Relaxed structures from a DFT study of an ordered monolayer of the amine C18H39N (R-NH2 → RNH2*, R = octadecyl) on bare anatase TiO2(101)

They can include metastable forms, forms that only their symmetry keeps from distorting, and reference structures, such as a clean host or a free molecule. Many lattices were held, and may come from another functional. Learned potentials proposed many of the starting structures, and made any amorphous part.

A slab (36 C, 78 H, 2 N, 48 O and 24 Ti atoms), relaxed in rev-vdW-DF2 with the first 18 atoms held:
188
Lattice="-9.4376 5.1237 0 -1.8875 -5.1237 0 0 0 60" pbc="T T F"
O -1.889 -3.598 1
O -7.552 1.525 1
O -3.777 1.525 1
O -7.552 -1.496 1.66
O -3.777 -1.496 1.66
O -9.44 3.627 1.66
Ti -5.664 -2.004 1.878
Ti -1.889 -2.004 1.878
Ti -7.551 3.12 1.878
Ti -1.89 -4.779 2.408
O -9.439 -0.04 2.402
O -5.664 -0.04 2.402
O -1.889 -0.04 2.402
Ti -7.552 0.345 2.408
Ti -3.777 0.345 2.408
O -5.664 -2.953 3.378
O -1.889 -2.953 3.378
O -7.552 2.171 3.378
O -7.55 -0.094 4.482
O -3.776 -0.09 4.47
O -9.437 5.033 4.47
Ti -1.884 -3.466 5.339
Ti -7.548 1.642 5.336
Ti -3.776 1.663 5.337
O -3.774 -3.056 5.39
O -9.434 2.065 5.392
O -5.663 2.063 5.398
O -5.663 -1.562 5.978
O -1.885 -1.561 5.979
Ti -3.773 -1.176 6.028
O -7.548 3.562 5.981
Ti -9.432 3.948 6.033
Ti -7.554 -1.185 6.067
O -1.882 -4.509 6.885
O -7.545 0.613 6.897
O -3.776 0.618 6.887
O -7.545 -1.609 8.044
O -3.78 -1.597 8.005
O -9.423 3.525 8.015
Ti -1.877 -4.933 8.863
Ti -7.546 0.166 8.86
Ti -3.773 0.203 8.853
O -9.429 0.578 8.926
O -5.661 0.572 8.947
O -1.882 0.579 8.915
O -5.658 -3.056 9.529
O -1.879 -3.046 9.489
Ti -3.765 -2.646 9.545
O -7.546 2.067 9.535
Ti -9.424 2.48 9.566
Ti -5.667 2.451 9.652
O -7.562 -0.881 10.445
O -3.759 -0.887 10.415
O -9.427 4.242 10.429
O -3.73 -3.128 11.507
O -9.465 1.991 11.529
O -5.656 2 11.593
Ti -7.535 -1.308 12.441
Ti -3.779 -1.268 12.431
O -5.658 -0.888 12.446
O -9.435 -0.905 12.489
O -1.877 -0.901 12.474
Ti -9.438 3.827 12.481
Ti -3.756 -4.05 13.029
Ti -9.441 1.043 13.046
O -3.744 0.558 13.236
Ti -5.659 1.047 13.24
O -1.887 -4.587 13.313
O -7.56 0.56 13.262
O -3.806 -2.437 13.905
O -9.423 2.671 13.929
O -5.635 2.728 13.984
H -5.854 -1.033 14.943
N -5.656 -0.064 15.236
H -8.62 1.203 15.432
H -8.946 -0.448 15.549
H -3.606 -0.407 15.536
H -6.491 0.226 15.768
H -4.077 2.044 15.904
C -4.467 -0.063 16.129
N -8.913 0.444 16.053
H -11.058 0.711 16.082
H -9.986 2.912 16.497
C -10.169 0.78 16.746
C -4.223 1.317 16.722
H -4.615 -0.8 16.942
H -6.32 1.777 17.08
H -3.277 1.288 17.294
C -10.093 2.19 17.329
H -6.996 -1.221 17.446
H -2.792 -2.642 17.572
H -10.316 0.045 17.558
C -5.362 1.765 17.636
H -9.174 2.27 17.941
H -1.724 -0.412 17.966
C -1.87 -2.564 18.184
C -7.053 -1.978 18.251
H -5.491 1.017 18.444
H -7.263 3.431 18.649
H -6.088 -1.94 18.794
C -1.775 -1.157 18.784
H -8.031 0.531 18.924
H -1.981 -3.301 19.004
C -8.19 -1.602 19.195
H -3.891 -0.891 19.185
H -0.819 -1.064 19.336
H -2.775 1.348 19.538
C -2.929 -0.807 19.729
C -8.072 -0.191 19.761
H -6.356 2.789 20.023
H -10.182 0.059 20.158
H -7.111 -0.09 20.303
C -2.818 0.591 20.345
H -9.099 2.313 20.437
H -2.976 -1.56 20.54
C -9.221 0.168 20.699
H -4.929 0.834 20.764
H -1.855 0.675 20.886
H -5.728 -2.038 21.082
C -3.964 0.933 21.3
C -9.123 1.581 21.267
H -9.26 -0.561 21.531
H -1.794 -3.314 21.69
H -8.156 1.696 21.798
C -5.752 -2.785 21.899
H -0.718 -1.051 21.961
H -3.995 0.187 22.118
C -10.265 1.927 22.22
H -5.974 2.56 22.334
H -4.785 -2.681 22.43
H -6.791 -0.296 22.609
C -0.731 -1.784 22.791
C -5.006 2.678 22.86
H -10.286 1.194 23.05
H -2.836 -1.564 23.234
H -9.197 3.458 23.311
C -6.805 -1.032 23.437
H -1.764 0.704 23.5
H -5.021 1.943 23.688
C -1.865 -1.444 23.755
H -8.914 -0.817 23.878
H -5.836 -0.911 23.962
H -7.852 1.458 24.133
C -1.771 -0.031 24.328
C -7.943 -0.69 24.399
H -1.876 -2.178 24.584
H -0.799 0.089 24.846
H -3.876 0.179 24.779
H -4.702 -2.672 25.049
C -7.857 0.728 24.966
H -7.953 -1.419 25.233
C -2.904 0.303 25.297
H -9.963 0.944 25.419
H -6.885 0.856 25.483
H -8.916 3.218 25.677
C -4.703 -3.41 25.875
C -8.99 1.068 25.935
H -2.909 -0.435 26.123
H -4.92 1.914 26.332
H -3.729 -3.286 26.39
C -8.9 2.484 26.505
H -5.753 -0.933 26.607
H -8.995 0.338 26.766
C -3.947 2.04 26.849
H -1.559 -2.448 26.998
H -7.919 2.615 27.005
H -0.487 -0.166 27.246
C -5.752 -1.673 27.431
C -10.016 2.809 27.497
H -3.947 1.302 27.674
H -7.855 -1.477 27.889
H -4.781 -1.547 27.949
C -0.496 -0.902 28.074
H -6.807 0.821 28.169
H -9.997 2.071 28.323
C -6.885 -1.347 28.406
H -2.602 -0.695 28.502
H -8.965 4.348 28.599
H -3.44 -3.524 28.796
C -1.64 -0.568 29.033
C -6.792 0.068 28.975
H -6.88 -2.085 29.23
H -5.853 0.207 29.537
C -3.44 -4.276 29.602
H -7.628 0.29 29.658
H -1.651 -1.304 29.858
H -2.511 -4.139 30.181
H -2.4 1.071 30.27

A slab (18 C, 39 H, 1 N, 32 O and 16 Ti atoms), relaxed in rev-vdW-DF2 with the first 12 atoms held:
106
Lattice="1.8875 5.1237 0 -7.5501 0 0 0 0 60" pbc="T T F"
O -3.777 1.525 1
O -0.002 1.525 1
O -5.664 3.627 1.66
O -1.889 3.627 1.66
Ti -3.776 3.12 1.878
Ti -0.001 3.12 1.878
Ti -3.777 0.345 2.408
Ti -0.002 0.345 2.408
O -3.777 5.083 2.402
O -0.002 5.083 2.402
O -3.776 2.171 3.378
O -0.001 2.171 3.378
O -5.663 5.034 4.468
O -1.889 5.031 4.479
Ti -3.775 1.646 5.336
Ti -0.003 1.662 5.337
O -5.662 2.065 5.391
O -1.89 2.066 5.394
O -3.776 3.565 5.98
O -0.001 3.563 5.977
Ti -5.66 3.947 6.028
Ti -1.891 3.941 6.06
O -3.77 0.614 6.894
O -0.005 0.617 6.886
O -5.662 3.526 8.007
O -1.887 3.516 8.039
Ti -3.769 0.171 8.862
Ti -0.001 0.198 8.857
O -5.659 0.579 8.916
O -1.886 0.572 8.943
O -3.77 2.07 9.52
O 0 2.07 9.519
Ti -5.653 2.475 9.546
Ti -1.889 2.46 9.636
O -5.653 4.238 10.422
O -1.886 4.243 10.442
O -5.663 1.997 11.501
O -1.884 1.999 11.595
Ti -5.665 3.839 12.446
Ti -1.877 3.814 12.459
O -3.768 4.207 12.479
O 0.008 4.247 12.482
Ti -5.644 1.052 13.008
Ti -1.871 1.044 13.214
O 0.029 0.534 13.277
O -3.791 0.562 13.268
O -5.67 2.66 13.907
O -1.833 2.735 13.983
H -0.752 4.464 15.188
N -2.063 0.184 15.329
H 0.286 1.544 15.54
H -5.989 4.196 15.63
H -2.661 0.874 15.8
C 0.994 4.968 16.174
C 0.005 1.037 16.477
H -4.915 2.111 16.556
H -3.904 4.904 16.646
H -0.543 1.784 17.083
H 0.654 4.511 17.126
C -6.292 0.58 17.229
C -5.285 1.695 17.514
H -2.669 2.7 17.693
H -3.611 0.362 17.889
H -5.795 2.53 18.03
H -6.59 0.106 18.187
C -4.108 1.227 18.374
C -3.078 2.323 18.653
H -0.498 3.332 18.857
H -1.429 0.988 19.102
H -3.585 3.189 19.119
H -4.495 0.838 19.337
C -1.93 1.866 19.554
C -0.893 2.958 19.823
H -5.833 3.94 19.982
H -6.79 1.618 20.221
H -1.387 3.827 20.299
H -2.344 1.509 20.519
C 0.273 2.492 20.696
C 1.318 3.58 20.952
H -3.599 4.529 21.117
H -4.591 2.232 21.371
H 0.829 4.457 21.419
H -0.12 2.127 21.665
C -5.074 3.115 21.834
C -4.021 4.195 22.086
H -3.282 0.002 22.273
H -4.507 5.087 22.525
H -2.41 2.832 22.566
H -5.475 2.763 22.805
C -2.885 3.733 23
C -1.817 4.8 23.244
H -1.067 0.586 23.443
H -4.174 0.576 23.685
H -0.213 3.424 23.709
H -3.308 3.412 23.972
C -0.684 4.323 24.153
C -1.498 0.257 24.41
H -6.394 1.16 24.622
H -1.964 1.159 24.853
H -5.573 3.992 24.879
H -1.109 3.992 25.121
C 1.515 4.893 25.323
C -6.851 0.83 25.57
H 0.272 1.722 26.056
H -6.043 0.449 26.216
H 1.084 4.569 26.288

A slab (18 C, 39 H, 1 N, 32 O and 16 Ti atoms), relaxed in rev-vdW-DF2 with the first 12 atoms held:
106
Lattice="1.8875 5.1237 0 -7.5501 0 0 0 0 60" pbc="T T F"
O -3.777 1.525 1
O -0.002 1.525 1
O -5.664 3.627 1.66
O -1.889 3.627 1.66
Ti -3.776 3.12 1.878
Ti -0.001 3.12 1.878
Ti -3.777 0.345 2.408
Ti -0.002 0.345 2.408
O -3.777 5.083 2.402
O -0.002 5.083 2.402
O -3.776 2.171 3.378
O -0.001 2.171 3.378
O -5.663 5.032 4.476
O -1.887 5.034 4.469
Ti 0.001 1.648 5.335
Ti -3.775 1.66 5.339
O -5.662 2.066 5.393
O -1.886 2.066 5.392
O -3.774 3.563 5.977
O 0.001 3.565 5.977
Ti -1.884 3.948 6.029
Ti -5.664 3.94 6.055
O -3.775 0.616 6.886
O 0.006 0.615 6.891
O -5.662 3.518 8.029
O -1.883 3.527 8.011
Ti -3.77 0.197 8.863
Ti 0.007 0.175 8.854
O -5.657 0.57 8.939
O -1.88 0.581 8.917
O -3.77 2.073 9.508
O 0.007 2.07 9.518
Ti -1.876 2.478 9.55
Ti -5.662 2.46 9.62
O -5.664 4.243 10.431
O -1.865 4.239 10.428
O -1.895 1.995 11.51
O -5.641 1.996 11.566
Ti -5.636 3.808 12.438
Ti -1.874 3.833 12.46
O -3.756 4.24 12.463
O 0.014 4.198 12.489
Ti -1.874 1.05 13.016
O -0.007 0.564 13.228
Ti -5.656 1.035 13.179
O -3.739 0.524 13.294
O -5.6 2.719 13.95
O -1.895 2.656 13.925
H -3.891 4.307 15.222
N -5.706 0.208 15.295
H 1.19 4.479 15.451
H -4.773 0.412 15.664
H 0.364 1.661 15.706
C -6.775 0.754 16.181
C 1.559 4.857 16.42
H -1.088 4.001 16.513
H -1.936 1.154 16.715
H -5.564 3.974 16.935
H -6.336 1.063 17.148
C -1.495 0.283 17.239
C -0.682 4.346 17.486
H -3.311 3.425 17.674
H -0.211 3.454 17.944
H -4.182 0.6 17.956
H -1.125 0.665 18.212
C -1.82 4.822 18.391
C -2.88 3.748 18.642
H -5.471 2.779 18.84
H -2.391 2.85 19.066
H -4.496 5.097 19.161
H -3.286 0.028 19.362
C -4.006 4.194 19.574
C -5.061 3.113 19.815
H -0.137 2.18 19.957
H -4.579 2.221 20.259
H 0.867 4.471 20.273
H -3.575 4.506 20.546
C -6.21 3.571 20.712
C 0.275 2.497 20.936
H -2.368 1.58 21.1
H -6.803 1.594 21.369
H -1.343 3.857 21.408
H -5.803 3.892 21.692
C -0.869 2.955 21.842
C -1.934 1.882 22.075
H -4.57 0.978 22.266
H -1.456 0.972 22.485
H -3.526 3.25 22.603
H -0.453 3.273 22.818
C -3.056 2.334 23.011
C -4.134 1.273 23.241
H -6.77 0.388 23.433
H -3.67 0.358 23.654
H -5.711 2.66 23.759
H -2.621 2.628 23.986
C -5.251 1.742 24.173
C -6.339 0.694 24.407
H 0.435 4.945 24.586
H -3.999 4.903 24.837
H -0.36 2.097 24.891
H -4.813 2.037 25.146
C 0.086 1.181 25.322
C -1.003 0.133 25.544
H 1.294 4.353 26.024
H -1.813 0.516 26.184
H 0.515 1.482 26.296

A slab (18 C, 39 H, 1 N, 32 O and 16 Ti atoms), relaxed in rev-vdW-DF2 with the first 12 atoms held:
106
Lattice="1.8875 5.1237 0 -7.5501 0 0 0 0 60" pbc="T T F"
O -3.777 1.525 1
O -0.002 1.525 1
O -5.664 3.627 1.66
O -1.889 3.627 1.66
Ti -3.776 3.12 1.878
Ti -0.001 3.12 1.878
Ti -3.777 0.345 2.408
Ti -0.002 0.345 2.408
O -3.777 5.083 2.402
O -0.002 5.083 2.402
O -3.776 2.171 3.378
O -0.001 2.171 3.378
O -5.664 5.033 4.478
O -1.888 5.035 4.469
Ti 0 1.649 5.336
Ti -3.777 1.662 5.338
O -5.664 2.067 5.392
O -1.887 2.067 5.393
O -3.775 3.563 5.98
O 0 3.566 5.977
Ti -1.885 3.949 6.031
Ti -5.665 3.941 6.057
O -3.779 0.617 6.886
O 0.007 0.616 6.893
O -5.667 3.518 8.034
O -1.884 3.529 8.012
Ti -3.773 0.198 8.862
Ti 0.002 0.176 8.856
O -5.662 0.571 8.945
O -1.883 0.585 8.916
O -3.773 2.077 9.503
O 0.003 2.069 9.532
Ti -5.664 2.459 9.625
Ti -1.879 2.481 9.555
O -5.67 4.243 10.435
O -1.866 4.245 10.428
O -1.923 2.004 11.513
O -5.63 2.003 11.578
Ti -5.644 3.816 12.432
Ti -1.885 3.842 12.464
O -3.763 4.245 12.466
O 0.009 4.206 12.497
Ti -1.885 1.061 13.02
O -0.009 0.587 13.179
Ti -5.664 1.044 13.196
O -3.748 0.53 13.305
O -1.899 2.668 13.926
O -5.612 2.728 13.969
H -4.166 4.215 15.144
N -5.773 0.075 15.279
H 1.182 4.809 15.279
H -4.8 0.055 15.604
H -1.228 1.153 16.12
H -6.579 1.828 16.082
C -0.565 0.273 16.2
C -6.652 0.746 16.276
H -0.759 3.58 16.32
H -1.21 5.043 17.215
H -6.267 0.569 17.297
C -0.591 4.123 17.271
H -6.035 3.63 17.439
C 0.878 4.535 17.38
H -2.751 2.33 17.473
H -3.154 3.823 18.329
H 1.035 5.084 18.329
C -2.544 2.901 18.4
H -0.454 2.352 18.506
C -1.063 3.276 18.452
H -4.636 1.076 18.656
H -0.863 3.824 19.395
H -5.099 2.575 19.468
C -4.461 1.676 19.571
C -2.993 2.093 19.618
H -2.36 1.189 19.711
H -4.647 4.953 19.824
H -2.81 2.686 20.536
H -7.016 1.334 20.616
C -6.372 0.44 20.733
C -4.908 0.874 20.793
H -2.377 5.102 20.898
H 0.987 3.725 20.985
H -4.74 1.477 21.707
H -1.382 0.106 21.779
C 1.149 4.335 21.895
C -4.937 4.77 21.958
H -4.294 3.876 22.073
H -0.938 2.5 22.163
H -6.663 0.255 22.869
H -1.405 4.018 22.938
C -0.771 3.119 23.067
C 0.697 3.542 23.122
H -6.216 2.643 23.23
H -2.85 1.292 23.325
H 0.872 4.148 24.033
H -3.342 2.795 24.115
C -2.695 1.905 24.234
C -1.232 2.345 24.301
H -0.589 1.454 24.435
H -4.781 0.066 24.462
H -1.079 2.967 25.204
H -5.289 1.526 25.339
C -4.607 0.66 25.374
C -3.149 1.111 25.46
H -2.493 0.229 25.58
H -4.895 0.04 26.237
H -3 1.725 26.367
